Relaxed point defects in PbZrO3 (R3m)

Each is one defect in a periodic cell, named by the atoms that it adds and removes. Nearby atoms may have rearranged, and its site needn't be the most stable one. Unless it was free, the lattice is the bulk crystal's, which may come from another functional.

One interstitial Pb atom (O36Pb13Zr12, charge +1, atomic moments summing to 0.7 μB), loosely relaxed in r2SCAN:
61
Lattice="-5.9003 6.8131 -4.8891 2.9501 8.5163 4.8891 5.9003 6.8131 -4.8891" pbc="T T T"
Pb 0.376 10.182 -7.25
O 1.549 17.818 -6.866
O 1.529 12.763 -6.836
O -1.585 12.946 -6.789
O -2.826 10.332 -6.749
O 2.875 10.35 -6.679
O -0.156 15.495 -6.662
Zr -2.819 8.488 -5.786
Zr 0.102 13.675 -5.745
Zr 2.9 8.464 -5.617
Pb 3.113 11.991 -4.902
Pb -2.522 11.916 -4.736
O -0.146 11.933 -4.468
O 1.493 9.336 -4.43
O 4.5 14.472 -4.354
O 2.974 17.096 -4.357
O 1.617 19.65 -4.392
O 2.855 6.855 -4.346
O -3.052 7.006 -4.331
O -4.406 9.321 -4.331
O 4.411 9.266 -4.283
O -1.602 9.437 -4.297
O -1.369 14.316 -4.285
O 1.469 14.295 -4.279
Zr 3.051 5.087 -3.345
Zr -2.945 5.306 -3.346
Zr 0.115 10.204 -3.325
Zr 2.897 15.336 -3.293
Zr 5.9 10.262 -3.232
Pb -2.948 8.797 -2.475
Pb 5.801 13.698 -2.435
Pb -0.002 13.419 -2.324
Pb 3.175 8.323 -2.245
O 1.472 11.291 -2.105
O 1.51 5.966 -1.99
O -0.005 8.593 -1.973
O -1.416 11.121 -1.972
O 4.44 16.31 -2.045
O -1.501 5.919 -1.906
O 4.646 11.258 -1.899
O -2.729 13.749 -1.853
O 3.327 13.778 -1.879
O -1.53 16.315 -1.925
O 1.591 16.007 -1.81
Pb 0.693 3.775 -1.524
Zr 3 11.98 -0.966
Zr 0.069 6.877 -0.891
Zr -2.992 11.998 -0.857
Pb 0.083 0.175 -0.027
Pb -0.542 10.005 -0.039
Pb 5.655 10.36 0.131
Pb 3.029 15.144 0.131
O 3.25 10.051 0.176
O 1.576 13.184 0.221
O -0.124 5.173 0.502
O 1.465 7.612 0.535
O -1.403 12.637 0.603
O 4.456 12.653 0.581
Zr 3.04 8.403 1.546
Pb 1.589 11.153 1.642
O 1.536 9.225 3.046

O in place of one Zr atom (O37Pb12Zr11, charge +2), loosely relaxed in r2SCAN:
60
Lattice="-5.9003 6.8131 -4.8891 2.9501 8.5163 4.8891 5.9003 6.8131 -4.8891" pbc="T T T"
O 1.649 13.189 -7.269
O -2.99 10.391 -6.698
O -1.252 12.489 -6.684
O 1.492 17.517 -6.711
O 2.56 10.52 -6.572
O -0.545 13.639 -6.386
Zr -2.934 8.546 -5.76
Zr 2.951 8.671 -5.614
Pb 2.267 12.455 -5.396
Pb 5.818 6.94 -4.806
O -2.589 6.799 -4.531
O 3.243 6.773 -4.459
O 1.722 14.319 -4.449
O 3.158 17.088 -4.363
O -1.559 9.415 -4.347
O 4.345 9.449 -4.261
O 0.595 11.777 -4.307
O 1.402 19.279 -4.303
O -4.454 9.083 -4.2
O -1.631 14.148 -4.195
O 4.575 14.349 -4.202
O 1.479 8.967 -4.129
Zr -2.961 5.112 -3.504
Zr 5.905 10.378 -3.368
Zr 2.873 5.131 -3.344
Zr 3.077 15.345 -3.283
Zr -0.041 10.118 -3.243
Pb 0.051 13.576 -2.806
Pb 2.894 18.619 -2.479
Pb -3.059 8.538 -2.39
O 5.081 7.796 -2.339
Pb 2.71 8.581 -2.248
Pb 5.953 14 -2.182
O -1.345 11.277 -2.065
O 1.654 16.341 -1.96
O 1.73 6.224 -1.869
O 4.541 16.093 -1.883
O -1.515 16.151 -1.859
O -0.121 8.595 -1.782
O 1.571 10.738 -1.773
O 4.632 10.994 -1.789
O 2.918 13.719 -1.803
O -1.704 5.887 -1.628
Zr -2.898 11.922 -0.909
Zr 2.994 11.911 -0.876
Zr -0.043 6.799 -0.761
Pb 2.825 15.336 -0.006
Pb 2.965 5.224 0.111
Pb 0.111 10.115 0.121
Pb 5.978 10.453 0.114
O 0.399 5.168 0.498
O -1.586 12.797 0.483
O 1.312 7.877 0.603
O 3.116 10.31 0.631
O 4.384 12.743 0.56
O 1.58 12.586 0.65
Zr 2.978 8.528 1.631
Pb 2.962 11.756 2.476
O 1.574 9.604 3.027
O 2.653 6.927 3.095

O in place of one Zr atom (O37Pb12Zr11, charge -2), loosely relaxed in r2SCAN:
60
Lattice="-5.9003 6.8131 -4.8891 2.9501 8.5163 4.8891 5.9003 6.8131 -4.8891" pbc="T T T"
Pb -0.172 10.265 -7.222
O 1.489 12.18 -6.947
O -0.304 13.88 -6.869
O -2.697 10.353 -6.822
O 1.423 17.513 -6.655
Zr -2.985 8.612 -5.736
Zr 2.938 8.581 -5.723
Pb 2.203 12.342 -4.892
Pb 0.071 16.43 -4.791
Pb 5.75 7.011 -4.726
O 4.675 9.252 -4.633
Pb -2.418 12.425 -4.574
O -2.809 6.838 -4.421
O 1.627 9.53 -4.406
O -1.507 9.299 -4.304
O 4.563 14.518 -4.343
O 1.481 14.574 -4.317
O 3.098 6.981 -4.225
O -4.324 9.216 -4.176
O 2.924 17.179 -4.174
O 1.734 19.762 -4.243
O -0.051 11.993 -4.134
O -1.441 14.525 -4.114
Zr -2.977 5.083 -3.408
Zr 2.884 5.087 -3.351
Zr 5.874 10.317 -3.367
Zr 0.031 10.145 -3.254
Zr 3.077 15.377 -3.233
Pb 0.094 13.733 -2.467
Pb -0.273 3.557 -2.364
Pb -2.9 8.74 -2.385
Pb 6.068 13.783 -2.44
O -2.595 3.189 -2.256
Pb 2.764 8.334 -2.279
O -3.057 13.467 -2.09
O -1.439 5.835 -1.966
O 1.641 6.05 -1.951
O 4.431 10.919 -2.005
O 0.103 8.504 -1.947
O 5.335 8.512 -1.898
O -1.589 10.745 -1.891
O 2.875 13.679 -1.923
O 1.487 16.138 -1.86
O 4.33 6.345 -1.809
O 1.315 11.081 -1.778
O 4.418 16.103 -1.82
O -1.618 16.257 -1.807
Zr -0.015 6.757 -0.868
Zr 3.03 11.888 -0.917
Zr -2.99 11.899 -0.835
Pb -0.019 10.364 0.075
Pb 2.638 15.187 0.084
O -1.261 12.556 0.223
O 4.498 12.787 0.382
O 1.48 7.658 0.524
O 1.737 12.901 0.526
O 0.143 5.21 0.57
O 2.832 10.377 0.617
Zr 2.903 8.646 1.659
O 1.417 9.031 3.088

O in place of one Zr atom (O37Pb12Zr11, charge -4), loosely relaxed in r2SCAN:
60
Lattice="-5.9003 6.8131 -4.8891 2.9501 8.5163 4.8891 5.9003 6.8131 -4.8891" pbc="T T T"
O 1.492 13.463 -7.617
Pb 0.116 10.247 -7.351
O 2.823 10.15 -6.979
O 1.482 17.654 -6.766
O 1.284 12.361 -6.681
Zr -2.939 8.528 -5.748
Zr 2.913 8.598 -5.709
Pb -0.027 16.261 -4.812
Pb -0.065 6.527 -4.652
Pb 5.82 7.093 -4.733
Pb -2.336 12.197 -4.653
Pb 2.561 12.373 -4.707
O -2.512 6.869 -4.466
O 4.502 9.322 -4.499
O 1.5 9.395 -4.393
O -1.621 9.518 -4.318
O 1.505 14.471 -4.275
O 3.195 17.101 -4.296
O 3.063 6.913 -4.247
O -4.439 9.093 -4.237
O 4.427 14.293 -4.173
O -1.479 14.485 -4.173
O 1.586 19.513 -4.247
O -0.061 11.964 -4.104
Zr 2.943 5.045 -3.316
Zr -2.973 5.164 -3.271
Zr 5.883 10.269 -3.314
Zr 0.057 10.118 -3.242
Zr 2.994 15.414 -3.149
Pb 0.004 13.619 -2.502
Pb 0.155 3.487 -2.399
Pb -2.932 8.661 -2.395
Pb 5.805 13.548 -2.417
O 1.111 5.861 -2.204
Pb 3.275 8.16 -2.193
O 4.439 11.368 -2.142
O 2.682 3.446 -1.954
O 5.46 8.738 -1.962
O -3.111 13.598 -2.016
O 1.51 16.368 -2.04
O 4.002 6.002 -1.84
O -0.236 8.588 -1.816
O 1.347 11.025 -1.774
O -1.437 11.062 -1.812
O 2.727 13.731 -1.8
O 4.428 16.001 -1.794
O -1.584 16.105 -1.769
O -1.8 5.991 -1.686
Zr 2.969 11.868 -0.872
Zr -3.027 11.953 -0.883
Zr -0.044 6.769 -0.842
Pb -0.174 10.333 0.053
O 1.386 7.742 0.437
O 4.346 12.859 0.419
O -1.499 12.764 0.502
O 0.181 5.231 0.571
O 3.093 10.322 0.575
O 1.648 12.85 0.679
Zr 2.804 8.562 1.652
O 1.471 9.327 3.003

O in place of one Zr atom (O37Pb12Zr11, charge +1, atomic moments summing to 0.9 μB), loosely relaxed in r2SCAN:
60
Lattice="-5.9003 6.8131 -4.8891 2.9501 8.5163 4.8891 5.9003 6.8131 -4.8891" pbc="T T T"
O 1.672 13.156 -7.3
O -2.931 10.378 -6.707
O -1.281 12.57 -6.708
O 1.468 17.508 -6.69
O 2.579 10.518 -6.579
O -0.513 13.688 -6.335
Zr -2.934 8.545 -5.76
Zr 2.942 8.672 -5.614
Pb 2.251 12.442 -5.42
Pb -0.11 6.841 -4.905
Pb 5.802 6.942 -4.752
Pb -2.884 12.045 -4.766
O -2.587 6.786 -4.564
O 3.214 6.793 -4.422
O 1.735 14.298 -4.45
O 3.136 17.084 -4.367
O -1.543 9.381 -4.345
O 4.379 9.432 -4.301
O 0.569 11.78 -4.327
O 1.407 19.294 -4.302
O 1.476 9.014 -4.158
O -4.435 9.104 -4.212
O 4.586 14.378 -4.205
O -1.644 14.122 -4.149
Zr -2.962 5.113 -3.523
Zr 5.904 10.368 -3.356
Zr 2.874 5.131 -3.325
Zr 3.076 15.35 -3.29
Zr -0.031 10.115 -3.236
Pb 0.054 13.55 -2.792
Pb 2.867 18.625 -2.468
Pb -3.067 8.528 -2.387
O 5.227 7.898 -2.28
Pb 2.74 8.563 -2.238
Pb 5.964 13.988 -2.197
O -1.406 11.3 -2.146
O 1.653 16.336 -1.967
O 1.677 6.151 -1.87
O 4.516 16.094 -1.869
O -1.518 16.178 -1.88
O -0.112 8.598 -1.774
O 1.509 10.814 -1.767
O 4.599 10.973 -1.799
O 2.925 13.72 -1.798
O -1.686 5.884 -1.63
Zr -2.902 11.919 -0.917
Zr 2.976 11.913 -0.877
Zr -0.039 6.781 -0.767
Pb 0.167 10.073 0.149
Pb 5.959 10.471 0.122
O -1.567 12.786 0.446
O 0.365 5.189 0.552
O 1.321 7.874 0.588
O 3.061 10.287 0.615
O 4.413 12.693 0.566
O 1.611 12.598 0.673
Zr 2.981 8.509 1.658
Pb 2.959 11.743 2.472
O 1.53 9.582 3.002
O 2.605 6.904 3.083

O in place of one Zr atom (O37Pb12Zr11, charge -3, atomic moments summing to 0.9 μB), loosely relaxed in r2SCAN:
60
Lattice="-5.9003 6.8131 -4.8891 2.9501 8.5163 4.8891 5.9003 6.8131 -4.8891" pbc="T T T"
Pb -0.189 10.65 -7.113
O -3.002 10.167 -6.94
O 1.521 12.227 -6.888
O 0.274 14.351 -6.943
O -1.524 12.497 -6.811
O 1.426 17.519 -6.682
Zr -3.016 8.553 -5.741
Zr 2.948 8.583 -5.714
Pb 2.283 12.421 -4.834
Pb -2.31 12.365 -4.74
Pb 0.148 16.538 -4.698
Pb 5.699 6.975 -4.637
O 4.67 9.24 -4.587
O -2.811 6.837 -4.362
O -1.512 9.358 -4.361
O 4.485 14.499 -4.364
O 1.661 9.443 -4.311
O 1.461 14.588 -4.269
O 2.905 17.112 -4.28
O 1.622 19.671 -4.341
O 3.133 6.964 -4.195
O -4.334 9.224 -4.191
O 0.021 11.966 -4.172
O -1.471 14.511 -4.203
Zr -2.97 5.08 -3.385
Zr 5.879 10.363 -3.383
Zr 2.869 5.042 -3.3
Zr 0.021 10.142 -3.256
Zr 3.069 15.443 -3.21
Pb 0.083 13.757 -2.497
Pb -0.237 3.506 -2.388
Pb -2.936 8.756 -2.403
Pb 6.087 13.809 -2.39
Pb 2.724 8.27 -2.308
O -2.621 3.201 -2.21
O 4.425 11.01 -2.066
O -3.138 13.494 -2.07
O 1.573 6.087 -1.986
O -1.468 5.838 -1.944
O 0.138 8.513 -1.949
O 5.463 8.675 -1.863
O -1.545 10.771 -1.887
O 2.805 13.665 -1.916
O 1.455 16.079 -1.86
O 1.316 11.045 -1.762
O 4.439 16.039 -1.776
O -1.617 16.116 -1.783
Zr 3.032 11.878 -0.921
Zr -0.055 6.772 -0.849
Zr -2.992 11.913 -0.829
Pb -0.032 10.329 0.06
Pb 2.681 15.125 0.067
O -1.335 12.607 0.284
O 4.4 12.841 0.364
O 0.171 5.244 0.548
O 1.379 7.754 0.541
O 1.69 12.861 0.536
O 2.872 10.369 0.644
Zr 2.908 8.592 1.664
O 1.416 9.063 3.1

O in place of one Pb atom (O37Pb11Zr12, charge +2), loosely relaxed in r2SCAN:
60
Lattice="-5.9003 6.8131 -4.8891 2.9501 8.5163 4.8891 5.9003 6.8131 -4.8891" pbc="T T T"
Pb -0.357 10.118 -7.051
O -1.503 12.755 -6.803
O 1.659 12.857 -6.78
O -2.812 10.311 -6.666
O 3.064 10.298 -6.732
O -0.067 15.543 -6.658
Zr -3.077 8.442 -5.811
Zr 0.056 13.653 -5.787
Zr 2.839 8.544 -5.695
Pb -2.836 11.932 -4.875
Pb 3.027 11.9 -4.878
Pb -0.171 6.984 -4.82
O 2.928 16.941 -4.516
O -2.724 6.851 -4.388
O 0.042 11.975 -4.417
O -1.504 14.257 -4.375
O 2.862 6.908 -4.295
O -4.3 9.22 -4.292
O -1.46 9.29 -4.319
O 1.533 9.339 -4.311
O 1.4 14.423 -4.256
O 4.278 9.385 -4.232
O 1.452 19.285 -4.229
O 4.575 14.167 -4.078
Zr 5.943 10.051 -3.369
Zr -3.042 5.111 -3.325
Zr 2.987 5.146 -3.334
Zr 0.004 10.274 -3.303
Zr 3.008 15.3 -3.264
Pb 6.094 13.135 -2.68
Pb 3.012 8.424 -2.457
Pb -2.832 8.48 -2.525
Pb 0.169 13.546 -2.442
Pb -0.079 3.771 -2.264
O -1.392 16.171 -2.227
O 7.318 11.304 -2.034
O 4.66 11.541 -1.973
O -1.421 5.884 -1.894
O 1.552 5.889 -1.865
O -1.454 11.112 -1.948
O 1.347 11.254 -1.873
O 4.365 16.209 -1.919
O 1.626 16.373 -1.923
O 0.043 8.653 -1.8
O 2.698 13.833 -1.75
Zr 0.059 6.865 -0.897
Zr 2.966 12.053 -0.801
Zr -2.899 11.814 -0.701
Pb 0.127 10.434 -0.002
Pb 5.947 10.379 0.101
O 2.919 10.13 0.203
O 0.066 5.023 0.427
O -1.446 12.671 0.455
O 1.42 7.44 0.709
O 1.545 12.636 0.677
O 4.357 12.658 0.675
Zr 3.089 8.598 1.412
O 1.643 9.219 3.138
O 2.343 7.085 3.217
O 2.227 8.243 4.031

O in place of one Pb atom (O37Pb11Zr12, charge -2), loosely relaxed in r2SCAN:
60
Lattice="-5.9003 6.8131 -4.8891 2.9501 8.5163 4.8891 5.9003 6.8131 -4.8891" pbc="T T T"
O 1.588 12.783 -6.772
O 1.602 17.683 -6.835
O -2.972 10.294 -6.72
O 2.718 10.309 -6.666
O -1.584 12.761 -6.724
O -0.139 15.433 -6.717
Zr 0.013 13.609 -5.784
Zr -2.982 8.461 -5.75
Zr 3.043 8.467 -5.667
Pb 0.093 6.874 -4.864
Pb 2.963 11.831 -4.898
Pb -2.949 11.879 -4.854
O 1.533 19.53 -4.423
O -2.772 6.863 -4.336
O -4.339 9.307 -4.307
O 1.506 9.309 -4.327
O -1.564 9.407 -4.276
O 4.273 9.487 -4.315
O -0.028 12.022 -4.306
O 4.484 14.364 -4.267
O -1.351 14.492 -4.333
O 1.408 14.481 -4.339
O 3.146 17.073 -4.273
O 2.768 6.908 -4.196
Zr 3.074 5.066 -3.303
Zr -2.938 5.167 -3.31
Zr 0.016 10.25 -3.292
Zr 5.908 10.154 -3.281
Zr 2.901 15.291 -3.298
Pb 2.795 8.441 -2.352
Pb -2.928 8.76 -2.421
Pb 5.676 13.434 -2.356
Pb -0.233 13.682 -2.415
Pb 3.241 18.53 -2.351
Pb 0.136 3.733 -2.277
O -2.642 13.465 -2.15
O -1.336 16.084 -2.078
O 0.097 8.508 -1.94
O 1.46 11.024 -1.87
O 4.632 11.241 -1.862
O -1.439 5.713 -1.804
O 1.504 5.84 -1.816
O -1.393 10.886 -1.808
O 3.126 13.726 -1.795
O 1.642 16.199 -1.828
O 4.393 16.234 -1.84
Zr -2.98 11.963 -0.858
Zr 0.03 6.852 -0.784
Zr 2.943 11.887 -0.784
Pb 5.638 10.051 0.144
Pb -0.12 10.356 0.088
O 3.252 10.132 0.334
O 1.482 7.625 0.529
O 0.077 5.154 0.63
O -1.383 12.585 0.552
O 1.559 12.592 0.682
O 4.362 12.753 0.668
Zr 2.94 8.491 1.65
O 1.515 9.976 2.48
O 1.555 8.755 3.382

O in place of one Pb atom (O37Pb11Zr12, charge -4), loosely relaxed in r2SCAN:
60
Lattice="-5.9003 6.8131 -4.8891 2.9501 8.5163 4.8891 5.9003 6.8131 -4.8891" pbc="T T T"
O -3.034 10.227 -6.863
O 1.603 17.722 -6.852
O 1.566 12.745 -6.784
O -1.535 12.757 -6.75
O -0.032 15.408 -6.759
O 2.683 10.263 -6.718
Zr 3.284 8.275 -5.824
Zr 0.03 13.586 -5.791
Zr -2.938 8.521 -5.744
Pb 0.266 6.739 -4.819
Pb 2.835 11.501 -4.821
O 4.406 9.484 -4.522
O 1.405 14.542 -4.373
O 1.527 19.509 -4.397
O -2.823 6.872 -4.349
O -4.318 9.294 -4.292
O -1.536 9.377 -4.301
O 1.577 9.468 -4.298
O 0.032 12.029 -4.289
O 4.538 14.448 -4.285
O -1.382 14.504 -4.34
O 2.711 6.945 -4.164
O 3.156 17.099 -4.228
Zr -2.944 5.207 -3.305
Zr 5.904 10.149 -3.315
Zr -0.031 10.259 -3.271
Zr 2.902 15.282 -3.305
Zr 3.089 5.037 -3.248
Pb 0.047 3.612 -2.36
Pb -2.979 8.8 -2.415
Pb -0.29 13.782 -2.388
Pb 2.623 8.34 -2.311
Pb 5.721 13.462 -2.299
O -2.615 13.409 -2.182
Pb 3.287 18.432 -2.23
O 0.174 8.465 -1.993
O -1.377 16.039 -1.997
O -1.418 5.731 -1.864
O 4.551 11.127 -1.943
O 1.629 16.219 -1.878
O 1.616 6.035 -1.784
O -1.445 10.824 -1.808
O 1.405 11.048 -1.816
O 3.092 13.721 -1.843
O 4.425 16.211 -1.821
O 7.256 15.072 -1.416
Zr -0.058 6.814 -0.798
Zr 2.961 11.872 -0.825
Zr -2.987 11.954 -0.801
Pb 5.574 9.92 0.171
Pb -0.058 10.476 0.174
Pb 2.851 5.509 0.25
O 3.276 10.235 0.436
O -1.339 12.601 0.487
O 0.185 5.158 0.586
O 1.55 7.594 0.567
O 1.555 12.656 0.619
O 4.344 12.929 0.553
Zr 2.737 8.62 1.923
O 1.586 10.313 2.325

O in place of one Pb atom (O37Pb11Zr12, charge +1, atomic moments summing to 0.9 μB), loosely relaxed in r2SCAN:
60
Lattice="-5.9003 6.8131 -4.8891 2.9501 8.5163 4.8891 5.9003 6.8131 -4.8891" pbc="T T T"
Pb -0.312 10.077 -7.109
O 3.186 10.224 -6.812
O 1.628 12.724 -6.778
O -1.548 12.833 -6.798
O -0.096 15.432 -6.755
O 1.373 17.944 -6.772
O -2.722 10.326 -6.678
Zr -3.089 8.466 -5.796
Zr 0.106 13.613 -5.793
Zr 2.8 8.571 -5.639
Pb -2.798 11.919 -4.874
Pb 3.181 11.926 -4.895
Pb -0.245 6.874 -4.813
O 1.436 9.417 -4.475
O -2.763 6.852 -4.418
O -0.108 11.997 -4.378
O -1.486 14.356 -4.445
O 2.923 17.024 -4.386
O 2.89 6.929 -4.27
O -4.284 9.344 -4.322
O -1.501 9.283 -4.278
O 4.306 9.382 -4.275
O 4.433 14.301 -4.333
O 1.381 14.415 -4.272
O 1.506 19.404 -4.249
Zr -3.024 5.107 -3.337
Zr 2.959 5.143 -3.331
Zr 5.941 10.165 -3.341
Zr 0.012 10.251 -3.292
Zr 3.002 15.3 -3.291
Pb -2.825 8.611 -2.49
Pb 0.166 13.532 -2.458
Pb 5.797 13.456 -2.49
Pb 3.291 8.373 -2.368
Pb -0.099 3.75 -2.328
O -1.442 16.241 -2.199
O -1.559 11.035 -1.986
O 4.514 16.102 -2.01
O 1.517 5.819 -1.858
O -1.415 5.874 -1.881
O 4.478 11.122 -1.909
O 1.255 11.281 -1.866
O 1.659 16.336 -1.859
O 0.023 8.654 -1.83
O 2.797 13.769 -1.827
O -3.046 13.992 -1.62
Zr 0.094 6.885 -0.845
Zr 2.964 11.972 -0.844
O 8.095 14.897 -0.824
Zr -2.928 11.804 -0.704
Pb 0.073 10.369 0.041
Pb 5.917 10.394 -0.015
O 2.71 10.237 0.364
O -1.363 12.593 0.432
O -0.079 5.142 0.547
O 4.422 12.625 0.58
O 1.636 12.813 0.642
O 1.402 7.555 0.712
Zr 3.092 8.606 1.371
O 1.74 9.091 3.268

O in place of one Pb atom (O37Pb11Zr12, charge -1, atomic moments summing to 0.9 μB), loosely relaxed in r2SCAN:
60
Lattice="-5.9003 6.8131 -4.8891 2.9501 8.5163 4.8891 5.9003 6.8131 -4.8891" pbc="T T T"
O 1.604 12.815 -6.788
O 1.61 17.678 -6.831
O -2.981 10.281 -6.733
O -1.59 12.76 -6.723
O -0.145 15.443 -6.709
O 2.68 10.325 -6.647
Zr 0.021 13.608 -5.788
Zr -2.998 8.446 -5.746
Zr 2.973 8.514 -5.627
Pb 0.058 6.859 -4.859
Pb 2.955 11.851 -4.886
Pb -2.954 11.851 -4.839
O -2.754 6.834 -4.357
O 1.526 19.539 -4.434
O -4.348 9.288 -4.308
O 1.503 9.306 -4.31
O -1.577 9.404 -4.273
O 4.277 9.486 -4.317
O -0.013 12.005 -4.323
O 4.49 14.356 -4.259
O -1.329 14.461 -4.335
O 1.42 14.476 -4.346
O 3.131 17.076 -4.271
O 2.79 6.916 -4.193
Zr 3.086 5.084 -3.303
Zr -2.957 5.157 -3.306
Zr 5.909 10.147 -3.288
Zr 0.005 10.24 -3.289
Zr 2.902 15.292 -3.291
Pb -2.944 8.754 -2.412
Pb -0.205 13.668 -2.411
Pb 0.152 3.797 -2.316
Pb 2.807 8.447 -2.321
Pb 5.655 13.399 -2.342
Pb 3.203 18.514 -2.348
O -2.653 13.476 -2.153
O -1.346 16.077 -2.081
O 0.077 8.493 -1.94
O 1.447 11.021 -1.864
O 4.639 11.259 -1.867
O -1.421 5.673 -1.804
O 1.473 5.79 -1.818
O -1.379 10.887 -1.789
O 3.114 13.72 -1.787
O 1.635 16.196 -1.832
O 4.393 16.23 -1.841
Zr -2.983 11.98 -0.859
Zr 0.029 6.861 -0.761
Zr 2.933 11.868 -0.791
Pb 5.685 10.079 0.134
Pb -0.157 10.369 0.091
O 3.281 10.117 0.301
O 1.508 7.642 0.491
O -1.381 12.581 0.539
O 0.091 5.168 0.656
O 1.57 12.56 0.705
O 4.35 12.751 0.682
Zr 3.003 8.47 1.592
O 1.572 10.039 2.514
O 1.578 8.85 3.327

O in place of one Pb atom (O37Pb11Zr12, charge -3, atomic moments summing to 0.9 μB), loosely relaxed in r2SCAN:
60
Lattice="-5.9003 6.8131 -4.8891 2.9501 8.5163 4.8891 5.9003 6.8131 -4.8891" pbc="T T T"
O 1.619 17.724 -6.853
O 1.554 12.722 -6.776
O -2.99 10.319 -6.724
O 2.711 10.273 -6.69
O -1.578 12.784 -6.737
O -0.042 15.42 -6.738
Zr 0.011 13.596 -5.784
Zr 3.175 8.364 -5.743
Zr -2.963 8.494 -5.728
Pb 0.134 6.855 -4.865
Pb 2.893 11.638 -4.859
O 4.389 9.493 -4.481
O -2.8 6.847 -4.378
O 1.424 14.501 -4.356
O 1.535 19.553 -4.424
O -4.299 9.328 -4.283
O -1.519 9.37 -4.286
O 1.581 9.419 -4.305
O -0.003 12.033 -4.292
O 4.53 14.411 -4.252
O -1.335 14.547 -4.329
O 3.123 17.086 -4.266
O 2.721 6.924 -4.193
Zr 3.067 5.046 -3.289
Zr -2.938 5.204 -3.3
Zr 5.897 10.139 -3.288
Zr 0.013 10.26 -3.284
Zr 2.905 15.299 -3.307
Pb -2.942 8.86 -2.363
Pb -0.247 13.749 -2.412
Pb 0.049 3.629 -2.322
Pb 2.643 8.328 -2.29
Pb 5.707 13.432 -2.348
Pb 3.294 18.494 -2.288
O -2.603 13.466 -2.152
O 0.162 8.471 -1.98
O -1.361 16.115 -2.05
O 4.574 11.171 -1.928
O -1.445 5.71 -1.814
O 1.569 5.968 -1.814
O -1.432 10.831 -1.812
O 1.404 11.062 -1.816
O 3.123 13.738 -1.798
O 1.624 16.199 -1.85
O 4.378 16.264 -1.824
O 7.264 15.214 -1.492
Zr -0.022 6.83 -0.783
Zr 2.968 11.882 -0.805
Zr -2.976 11.978 -0.827
Pb 2.848 5.176 0.069
Pb -0.056 10.446 0.145
Pb 5.583 9.953 0.191
O 3.242 10.165 0.372
O 1.516 7.608 0.523
O -1.349 12.573 0.533
O 0.166 5.146 0.594
O 4.362 12.782 0.631
O 1.558 12.612 0.669
Zr 2.828 8.548 1.778
O 1.579 10.183 2.391

Zr in place of one Pb atom (O36Pb11Zr13, charge +2), loosely relaxed in r2SCAN:
60
Lattice="-5.9003 6.8131 -4.8891 2.9501 8.5163 4.8891 5.9003 6.8131 -4.8891" pbc="T T T"
O 2.803 10.314 -6.757
O -1.404 12.519 -6.752
O 1.488 17.767 -6.81
O 1.697 12.933 -6.742
O -0.202 15.384 -6.73
Zr -2.962 8.504 -5.759
Zr 2.791 8.586 -5.788
Zr 0.04 13.601 -5.76
Pb -2.825 11.905 -4.905
Pb 3.067 12.043 -4.89
Pb 0.207 16.936 -4.844
O 3.627 6.791 -4.436
O -4.719 8.779 -4.356
O 4.487 9.178 -4.425
O 3.078 17.073 -4.387
O -2.654 6.89 -4.31
O 1.515 9.126 -4.252
O -1.739 9.563 -4.302
O 0.186 11.986 -4.289
O -1.523 14.24 -4.296
O 4.363 14.208 -4.335
O 1.314 14.607 -4.332
O 1.428 19.229 -4.251
Zr 2.988 5.104 -3.369
Zr -2.982 5.103 -3.321
Zr 0.005 10.191 -3.319
Zr 5.954 10.241 -3.3
Zr 2.958 15.331 -3.326
Pb 5.843 13.638 -2.476
Pb 2.872 18.713 -2.459
Pb -2.823 8.414 -2.367
Pb 3.12 8.501 -2.418
Pb 0.098 13.511 -2.424
O 4.44 11.071 -2.097
O 1.692 6.194 -2.005
O 2.735 3.496 -1.851
O -1.422 5.822 -1.896
O -1.355 11.294 -1.887
O 2.701 13.66 -1.897
O 4.482 15.923 -1.918
O 1.554 16.289 -1.925
O -0.309 8.624 -1.847
O 1.405 10.905 -1.847
O -1.635 16.069 -1.763
Zr 0.083 6.815 -0.91
Zr 2.971 11.828 -0.922
Zr -2.972 12.074 -0.874
Zr -0.272 0.613 -0.299
Pb -0.125 10.315 -0.02
Pb 2.777 15.101 0.028
O 0.168 5.111 0.462
O 1.494 12.674 0.547
O 4.314 12.936 0.473
O 1.304 7.731 0.635
O 3.142 10.293 0.56
O -1.636 12.823 0.621
Zr 2.972 8.509 1.52
Pb 2.962 11.994 2.377
O 1.638 9.672 2.984
O 2.662 7.189 3.331

Zr in place of one Pb atom (O36Pb11Zr13, charge +1, atomic moments summing to 0.6 μB), loosely relaxed in r2SCAN:
60
Lattice="-5.9003 6.8131 -4.8891 2.9501 8.5163 4.8891 5.9003 6.8131 -4.8891" pbc="T T T"
O 1.487 17.768 -6.79
O 2.837 10.31 -6.733
O -1.431 12.51 -6.733
O 1.703 12.907 -6.725
O -0.196 15.396 -6.724
Zr -2.938 8.522 -5.762
Zr 2.814 8.538 -5.791
Zr 0.028 13.603 -5.785
Pb -2.848 11.912 -4.906
Pb 3.051 12.007 -4.901
Pb 0.168 16.961 -4.848
O 3.497 6.851 -4.431
O 4.502 9.218 -4.419
O 3.073 17.055 -4.385
O -2.644 6.876 -4.315
O -4.623 8.859 -4.288
O 1.508 9.145 -4.266
O -1.718 9.56 -4.314
O 0.186 11.987 -4.292
O -1.523 14.239 -4.305
O 4.367 14.212 -4.329
O 1.296 14.592 -4.335
O 1.432 19.242 -4.255
Zr 2.99 5.144 -3.384
Zr -2.971 5.087 -3.321
Zr 0.007 10.188 -3.317
Zr 5.957 10.287 -3.287
Zr 2.935 15.318 -3.341
Pb 5.866 13.739 -2.455
Pb 2.877 18.718 -2.476
Pb -2.858 8.412 -2.391
Pb 3.098 8.508 -2.435
Pb 0.053 13.515 -2.44
O 4.454 11.077 -2.054
O 1.684 6.198 -2.004
O 2.711 3.499 -1.853
O -1.431 5.815 -1.895
O -0.31 8.619 -1.861
O -1.351 11.286 -1.894
O 2.689 13.663 -1.882
O 4.456 15.911 -1.922
O 1.57 16.304 -1.927
O 1.419 10.894 -1.846
O -1.611 16.105 -1.767
Zr 0.066 6.814 -0.916
Zr 2.962 11.841 -0.892
Zr -2.968 12.086 -0.88
Zr -0.183 0.711 -0.242
Pb -0.144 10.328 -0.013
Pb 2.783 15.094 0.036
O 0.183 5.109 0.437
O 4.331 12.938 0.463
O 1.309 7.727 0.599
O 3.159 10.296 0.579
O -1.572 12.709 0.615
O 1.495 12.654 0.556
Zr 2.951 8.495 1.541
Pb 2.968 11.906 2.436
O 1.55 9.548 2.944
O 2.718 7.121 3.22
